Relaxed structures: Pnnm PtO2(010) on Fm-3m ZrO2(111)

4 cells of PtO2(010) on 5 of ZrO2(111), with [001] along [1-21]; the film is strained by −0.2% and −1.4% in the plane and +1.1% along its normal. The learned potential PET-MAD placed the film on the substrate, for up to three pairs of terminations. DFT then relaxed up to 6 Å on each side of the interface, with the rest of the substrate held and the rest of the film rigid, and the same atoms of each slab alone.

The interface (150 O, 40 Pt and 35 Zr atoms), relaxed in r2SCAN+rVV10:
225
Lattice="0 6.2226 0 -8.9815 -3.1113 0 0 0 56" pbc="T T F"
O -8.979 -1.037 6.613
O -5.386 -1.037 6.613
O -7.182 2.074 6.613
O -3.59 2.074 6.613
O -1.793 5.186 6.613
Zr -7.187 -0.008 7.408
Zr -3.594 -0.008 7.408
Zr -5.391 3.103 7.408
Zr -1.798 3.103 7.408
Zr -0.002 6.214 7.408
O -7.183 -2.076 8.148
O -8.979 1.035 8.148
O -5.387 1.035 8.148
O -1.794 1.035 8.148
O -3.591 4.146 8.148
O -7.184 -0.002 9.555
O -3.592 -0.002 9.555
O -5.388 3.109 9.555
O -1.796 3.109 9.555
O 0.001 6.22 9.555
Zr -7.19 -2.076 10.301
Zr -5.393 1.035 10.301
Zr -1.801 1.035 10.301
Zr -3.597 4.146 10.301
Zr -0.004 4.146 10.301
O -5.388 -1.039 11.03
O -7.184 2.072 11.03
O -3.592 2.072 11.03
O 0.001 2.073 11.03
O -1.796 5.184 11.03
O -7.185 -2.074 12.5
O -5.389 1.037 12.5
O -1.796 1.037 12.5
O -3.593 4.148 12.5
O 0 4.148 12.5
Zr -5.389 -1.037 13.233
Zr -7.185 2.074 13.233
Zr -3.593 2.074 13.233
Zr 0 2.074 13.233
Zr -1.796 5.186 13.233
O -7.185 0 13.966
O -3.593 0 13.966
O 0 0 13.966
O -5.389 3.111 13.966
O -1.796 3.111 13.966
O -5.389 -1.037 15.433
O -7.185 2.074 15.433
O -3.593 2.074 15.433
O 0 2.074 15.433
O -1.796 5.186 15.433
Zr -7.185 0 16.166
Zr -3.593 0 16.166
Zr 0 0 16.166
Zr -5.389 3.111 16.166
Zr -1.796 3.111 16.166
O -7.185 -2.074 16.9
O -5.389 1.037 16.9
O -1.796 1.037 16.9
O -3.593 4.148 16.9
O 0 4.148 16.9
O -7.185 0 18.366
O -3.593 0 18.366
O 0 0 18.366
O -5.389 3.111 18.366
O -1.796 3.111 18.366
Zr -7.185 -2.074 19.1
Zr -5.389 1.037 19.1
Zr -1.796 1.037 19.1
Zr -3.593 4.148 19.1
Zr 0 4.148 19.1
O -5.389 -1.037 19.833
O -7.185 2.074 19.833
O -3.593 2.074 19.833
O 0 2.074 19.833
O -1.796 5.186 19.833
O -1.746 1.012 21.224
O -7.234 -2.14 21.269
O -5.427 1.082 21.3
O -3.547 4.17 21.324
O -0.013 4.158 21.327
Zr -8.954 -1.013 21.977
Zr -3.583 2.147 22.022
Zr -1.804 5.24 22.001
Zr -5.408 -1.022 22.055
Zr -7.145 2.054 22.06
O -7.151 -0.121 22.728
O -3.562 0.147 22.66
O -1.762 2.909 22.839
O -5.433 3.187 22.756
O -0.099 0.015 22.876
O -7.028 1.855 24.243
O -2.116 5.08 24.197
O -5.117 -0.95 24.259
O -3.724 2.213 24.274
O -8.943 0.466 24.533
O -7.555 -2.034 24.723
Zr -3.499 0.251 24.838
Zr -0.066 5.732 24.937
Zr -5.621 3.148 25.034
Zr -6.989 -0.161 25.127
Zr -1.847 3.106 25.1
O -1.469 1.127 25.447
O -5.552 1.239 26.112
O -1.283 4.546 26.485
O -5.868 -1.761 26.559
O -3.656 2.958 26.66
O -3.539 -0.258 26.822
O -8.099 2.817 26.842
O -8.105 -0.255 26.894
Pt -4.351 1.33 27.738
Pt -4.357 4.45 27.82
Pt -8.839 -1.823 27.876
Pt -8.866 1.298 27.872
O -5.004 2.871 28.848
O -4.973 -0.203 28.889
O -0.523 2.842 28.935
O -0.516 5.967 28.933
O -7.203 -1.802 28.974
O -7.21 1.308 28.989
O -2.749 1.327 28.976
O -2.724 4.417 28.993
Pt -6.59 -0.234 30.077
Pt -2.126 -0.244 30.087
Pt -6.592 2.865 30.073
Pt -2.125 2.864 30.096
O -5.975 -1.797 31.175
O -5.96 1.316 31.166
O -1.498 1.309 31.191
O -1.492 4.426 31.186
O -8.208 -0.242 31.264
O -3.742 -0.242 31.26
O -8.206 2.869 31.266
O -3.748 2.873 31.255
Pt -8.852 -1.797 32.354
Pt -8.854 1.315 32.352
Pt -4.361 1.315 32.354
Pt -4.366 4.426 32.355
O -4.997 -0.24 33.44
O -4.997 2.871 33.44
O -0.506 2.871 33.44
O -0.506 5.982 33.44
O -7.242 -1.795 33.538
O -7.242 1.317 33.538
O -2.751 1.317 33.538
O -2.751 4.428 33.538
Pt -6.602 -0.245 34.632
Pt -2.111 -0.245 34.632
Pt -6.602 2.867 34.632
Pt -2.111 2.867 34.632
O -5.958 -1.806 35.727
O -5.958 1.305 35.727
O -1.468 1.305 35.727
O -1.468 4.417 35.727
O -8.204 -0.251 35.825
O -3.713 -0.251 35.825
O -8.204 2.86 35.825
O -3.713 2.86 35.825
Pt -8.846 -1.802 36.92
Pt -8.846 1.31 36.92
Pt -4.355 1.31 36.92
Pt -4.355 4.421 36.92
O -4.997 -0.24 38.016
O -4.997 2.871 38.016
O -0.506 2.871 38.016
O -0.506 5.982 38.016
O -7.242 -1.795 38.113
O -7.242 1.317 38.113
O -2.751 1.317 38.113
O -2.751 4.428 38.113
Pt -6.602 -0.245 39.208
Pt -2.111 -0.245 39.208
Pt -6.602 2.867 39.208
Pt -2.111 2.867 39.208
O -5.958 -1.806 40.302
O -5.958 1.305 40.302
O -1.468 1.305 40.302
O -1.468 4.417 40.302
O -8.204 -0.251 40.4
O -3.713 -0.251 40.4
O -8.204 2.86 40.4
O -3.713 2.86 40.4
Pt -8.846 -1.802 41.496
Pt -8.846 1.31 41.496
Pt -4.355 1.31 41.496
Pt -4.355 4.421 41.496
O -4.997 -0.24 42.591
O -4.997 2.871 42.591
O -0.506 2.871 42.591
O -0.506 5.982 42.591
O -7.242 -1.795 42.689
O -7.242 1.317 42.689
O -2.751 1.317 42.689
O -2.751 4.428 42.689
Pt -6.602 -0.245 43.783
Pt -2.111 -0.245 43.783
Pt -6.602 2.867 43.783
Pt -2.111 2.867 43.783
O -5.961 -1.8 44.877
O -8.221 -0.244 44.942
O -3.73 -0.244 44.942
O -5.961 1.311 44.877
O -1.47 1.311 44.877
O -8.221 2.867 44.942
O -3.73 2.867 44.942
O -1.47 4.423 44.877
Pt -8.841 -1.799 46.052
Pt -8.841 1.313 46.052
Pt -4.35 1.313 46.052
Pt -4.35 4.424 46.052
O -7.213 -1.797 47.162
O -4.927 -0.245 47.244
O -7.213 1.315 47.162
O -2.723 1.315 47.162
O -4.927 2.867 47.244
O -0.436 2.867 47.244
O -2.723 4.426 47.162
O -0.436 5.978 47.244
Pt -6.648 -0.239 48.279
Pt -2.157 -0.239 48.279
Pt -6.648 2.872 48.279
Pt -2.157 2.872 48.279
O -6.225 -1.796 49.393
O -6.225 1.315 49.393
O -1.734 1.315 49.393
O -1.734 4.426 49.393

The strained slab of Pnnm PtO2(010) alone (80 O and 40 Pt atoms), relaxed in r2SCAN+rVV10:
120
Lattice="0 6.2226 0 -8.9815 -3.1113 0 0 0 35.84" pbc="T T F"
O -8.558 -0.231 6.54
O -4.066 -0.231 6.534
O -8.556 2.88 6.527
O -4.066 2.88 6.533
Pt -8.904 -1.79 7.662
Pt -8.904 1.329 7.662
Pt -4.413 1.325 7.662
Pt -4.413 4.436 7.662
O -7.193 -1.788 8.788
O -4.961 -0.231 8.794
O -7.193 1.324 8.788
O -2.702 1.323 8.788
O -4.961 2.88 8.795
O -0.47 2.88 8.79
O -2.702 4.435 8.788
O -0.471 5.992 8.799
Pt -6.586 -0.232 9.932
Pt -2.096 -0.232 9.933
Pt -6.586 2.879 9.932
Pt -2.094 2.879 9.931
O -5.963 -1.788 11.028
O -5.963 1.323 11.028
O -1.472 1.324 11.028
O -1.472 4.435 11.028
O -8.205 -0.232 11.123
O -3.716 -0.232 11.123
O -8.206 2.879 11.123
O -3.713 2.879 11.122
Pt -8.847 -1.788 12.206
Pt -8.847 1.323 12.206
Pt -4.356 1.324 12.206
Pt -4.356 4.434 12.206
O -4.99 -0.233 13.293
O -4.99 2.879 13.293
O -0.499 2.879 13.293
O -0.499 5.99 13.293
O -7.235 -1.787 13.39
O -7.235 1.325 13.39
O -2.744 1.325 13.39
O -2.744 4.436 13.39
Pt -6.595 -0.237 14.485
Pt -2.104 -0.237 14.485
Pt -6.595 2.875 14.485
Pt -2.104 2.875 14.485
O -5.951 -1.798 15.579
O -5.951 1.313 15.579
O -1.46 1.313 15.579
O -1.46 4.424 15.579
O -8.197 -0.243 15.678
O -3.706 -0.243 15.678
O -8.197 2.868 15.678
O -3.706 2.868 15.678
Pt -8.839 -1.794 16.773
Pt -8.839 1.318 16.773
Pt -4.348 1.318 16.773
Pt -4.348 4.429 16.773
O -4.99 -0.233 17.868
O -4.99 2.879 17.868
O -0.499 2.879 17.868
O -0.499 5.99 17.868
O -7.235 -1.787 17.966
O -7.235 1.325 17.966
O -2.744 1.325 17.966
O -2.744 4.436 17.966
Pt -6.595 -0.237 19.06
Pt -2.104 -0.237 19.06
Pt -6.595 2.875 19.06
Pt -2.104 2.875 19.06
O -5.951 -1.798 20.155
O -5.951 1.313 20.155
O -1.46 1.313 20.155
O -1.46 4.424 20.155
O -8.197 -0.243 20.253
O -3.706 -0.243 20.253
O -8.197 2.868 20.253
O -3.706 2.868 20.253
Pt -8.839 -1.794 21.348
Pt -8.839 1.318 21.348
Pt -4.348 1.318 21.348
Pt -4.348 4.429 21.348
O -4.99 -0.233 22.444
O -4.99 2.879 22.444
O -0.499 2.879 22.444
O -0.499 5.99 22.444
O -7.235 -1.787 22.541
O -7.235 1.325 22.541
O -2.744 1.325 22.541
O -2.744 4.436 22.541
Pt -6.595 -0.237 23.636
Pt -2.104 -0.237 23.636
Pt -6.595 2.875 23.636
Pt -2.104 2.875 23.636
O -5.954 -1.792 24.73
O -5.954 1.319 24.73
O -1.463 1.319 24.73
O -1.463 4.43 24.73
O -8.214 -0.236 24.794
O -3.723 -0.236 24.794
O -8.214 2.875 24.794
O -3.723 2.875 24.794
Pt -8.834 -1.791 25.904
Pt -8.834 1.321 25.904
Pt -4.343 1.32 25.904
Pt -4.343 4.432 25.904
O -7.206 -1.789 27.015
O -7.206 1.323 27.015
O -2.716 1.323 27.015
O -2.716 4.434 27.015
O -4.92 -0.237 27.096
O -4.92 2.874 27.096
O -0.429 2.874 27.096
O -0.429 5.986 27.096
Pt -6.641 -0.231 28.132
Pt -2.15 -0.231 28.132
Pt -6.641 2.88 28.132
Pt -2.15 2.88 28.132
O -6.218 -1.788 29.245
O -6.218 1.323 29.245
O -1.727 1.323 29.245
O -1.727 4.434 29.245
